Relaxed structures: Im-3m Na(110) on R-3m KErTe2(0001)

11 cells of Na(110) on 8 of KErTe2(0001), with [3-3-1] along [1-210]; the film is strained by +3.2% and −3.2% in the plane and −0.2% along its normal. The learned potential PET-MAD placed the film on the substrate, for up to three pairs of terminations. DFT then relaxed up to 6 Å on each side of the interface, with the rest of the substrate held and the rest of the film rigid, and the same atoms of each slab alone.

The interface (Er24K24Na44Te48), relaxed in r2SCAN+rVV10:
140
Lattice="-8.857 0 0 0 -15.3408 0 0 0 50.4" pbc="T T F"
K -6.655 -11.517 7.335
K -0.013 -7.682 7.335
K -2.227 -3.847 7.335
K -4.441 -0.012 7.335
Te -4.392 -12.766 9.337
Te -0.033 -12.805 9.336
Te -2.247 -8.97 9.336
Te -6.607 -8.931 9.337
Te -8.821 -5.095 9.337
Te -4.461 -5.135 9.336
Te -6.676 -1.3 9.336
Te -2.178 -1.26 9.337
Er -6.66 -14.074 11.067
Er -2.201 -14.059 11.084
Er -4.415 -10.223 11.084
Er -0.017 -10.239 11.067
Er -6.629 -6.388 11.084
Er -2.231 -6.404 11.067
Er -8.844 -2.553 11.084
Er -4.446 -2.569 11.067
Te -6.643 -11.506 12.803
Te -2.214 -11.506 12.803
Te -4.428 -7.67 12.803
Te 0 -7.67 12.803
Te -6.643 -3.835 12.803
Te -2.214 -3.835 12.803
Te -4.428 0 12.803
Te 0 0 12.803
K -4.428 -12.784 15.157
K 0 -12.784 15.157
K -6.643 -8.949 15.157
K -2.214 -8.949 15.157
K -4.428 -5.114 15.157
K 0 -5.114 15.157
K -6.643 -1.278 15.157
K -2.214 -1.278 15.157
Te -6.643 -14.062 17.511
Te -2.214 -14.062 17.511
Te -4.428 -10.227 17.511
Te 0 -10.227 17.511
Te -6.643 -6.392 17.511
Te -2.214 -6.392 17.511
Te -4.428 -2.557 17.511
Te 0 -2.557 17.511
Er -6.643 -11.506 19.21
Er -2.214 -11.506 19.21
Er -4.428 -7.67 19.21
Er 0 -7.67 19.21
Er -6.643 -3.835 19.21
Er -2.214 -3.835 19.21
Er -4.428 0 19.21
Er 0 0 19.21
Te -4.428 -12.784 20.91
Te 0 -12.784 20.91
Te -6.643 -8.949 20.91
Te -2.214 -8.949 20.91
Te -4.428 -5.114 20.91
Te 0 -5.114 20.91
Te -6.643 -1.278 20.91
Te -2.214 -1.278 20.91
K -6.643 -14.062 23.264
K -2.214 -14.062 23.264
K -4.428 -10.227 23.264
K 0 -10.227 23.264
K -6.643 -6.392 23.264
K -2.214 -6.392 23.264
K -4.428 -2.557 23.264
K 0 -2.557 23.264
Te -6.643 -11.506 25.618
Te -2.214 -11.506 25.618
Te -4.428 -7.67 25.618
Te 0 -7.67 25.618
Te -6.643 -3.835 25.618
Te -2.214 -3.835 25.618
Te -4.428 0 25.618
Te 0 0 25.618
Er -0.005 -12.765 27.274
Er -4.407 -12.732 27.307
Er -6.62 -8.926 27.347
Er -2.228 -8.947 27.307
Er -8.84 -5.147 27.321
Er -4.44 -5.125 27.309
Er -6.637 -1.303 27.274
Er -2.218 -1.291 27.305
Te -6.641 -14.061 28.989
Te -2.182 -14.033 29.005
Te -0.033 -10.251 28.977
Te -4.384 -10.211 29.005
Te -6.603 -6.361 29.015
Te -2.243 -6.418 28.988
Te -8.827 -2.565 29.016
Te -4.461 -2.561 28.995
Na -8.824 -0.018 30.626
K -4.389 -15.317 31.107
K -6.628 -11.425 31.075
K -8.825 -7.672 31.064
K -2.243 -3.893 31.085
Na -5.699 -4.391 33.934
Na -3.243 -7.303 33.964
Na -3.945 -11.765 34.253
Na -0.782 -10.222 34.347
Na -1.594 -14.64 34.37
Na -6.365 -8.854 34.486
Na -7.276 -13.044 34.577
Na -8.823 -6.069 34.677
Na -2.125 -2.985 34.717
Na -5.182 -0.666 34.711
Na -3.579 -9.47 37.203
Na -1.179 -12.359 37.338
Na -6.007 -6.584 37.269
Na -2.677 -5.473 37.292
Na -8.41 -3.714 37.316
Na -7.658 -15.278 37.359
Na -4.476 -13.644 37.366
Na -6.8 -10.912 37.427
Na -0.304 -8.23 37.434
Na -5.073 -2.777 37.439
Na -2.128 -0.986 37.559
Na -1.572 -14.406 40.349
Na -7.208 -13.011 40.349
Na -3.987 -11.617 40.349
Na -0.767 -10.222 40.349
Na -6.403 -8.828 40.349
Na -3.182 -7.433 40.349
Na -8.819 -6.038 40.349
Na -5.598 -4.644 40.349
Na -2.377 -3.249 40.349
Na -8.013 -1.855 40.349
Na -4.793 -0.46 40.349
Na -7.611 -15.107 43.298
Na -4.39 -13.713 43.298
Na -1.169 -12.318 43.298
Na -6.805 -10.924 43.298
Na -3.585 -9.529 43.298
Na -0.364 -8.134 43.298
Na -6 -6.74 43.298
Na -2.78 -5.345 43.298
Na -8.416 -3.951 43.298
Na -5.195 -2.556 43.298
Na -1.974 -1.161 43.298

The strained slab of Im-3m Na(110) alone (Na44), relaxed in r2SCAN+rVV10:
44
Lattice="-8.857 0 0 0 -15.3408 0 0 0 22.4" pbc="T T F"
Na -1.567 -14.422 6.825
Na -7.211 -13.029 6.821
Na -3.994 -11.624 6.821
Na -0.771 -10.24 6.812
Na -6.414 -8.832 6.811
Na -3.188 -7.445 6.823
Na -8.828 -6.044 6.822
Na -5.598 -4.658 6.827
Na -2.391 -3.252 6.822
Na -8.018 -1.868 6.819
Na -4.796 -0.472 6.819
Na -7.633 -15.109 9.704
Na -4.407 -13.723 9.706
Na -1.19 -12.314 9.709
Na -6.813 -10.925 9.7
Na -3.598 -9.535 9.709
Na -0.381 -8.141 9.701
Na -6.01 -6.746 9.708
Na -2.778 -5.349 9.704
Na -8.422 -3.946 9.708
Na -5.206 -2.553 9.706
Na -1.982 -1.164 9.705
Na -1.581 -14.405 12.64
Na -7.217 -13.011 12.64
Na -3.996 -11.616 12.64
Na -0.776 -10.222 12.64
Na -6.412 -8.827 12.64
Na -3.191 -7.432 12.64
Na -8.828 -6.038 12.64
Na -5.607 -4.643 12.64
Na -2.386 -3.248 12.64
Na -8.022 -1.854 12.64
Na -4.802 -0.459 12.64
Na -7.62 -15.107 15.589
Na -4.399 -13.712 15.589
Na -1.178 -12.318 15.589
Na -6.814 -10.923 15.589
Na -3.594 -9.528 15.589
Na -0.373 -8.134 15.589
Na -6.009 -6.739 15.589
Na -2.788 -5.345 15.589
Na -8.425 -3.95 15.589
Na -5.204 -2.555 15.589
Na -1.983 -1.161 15.589
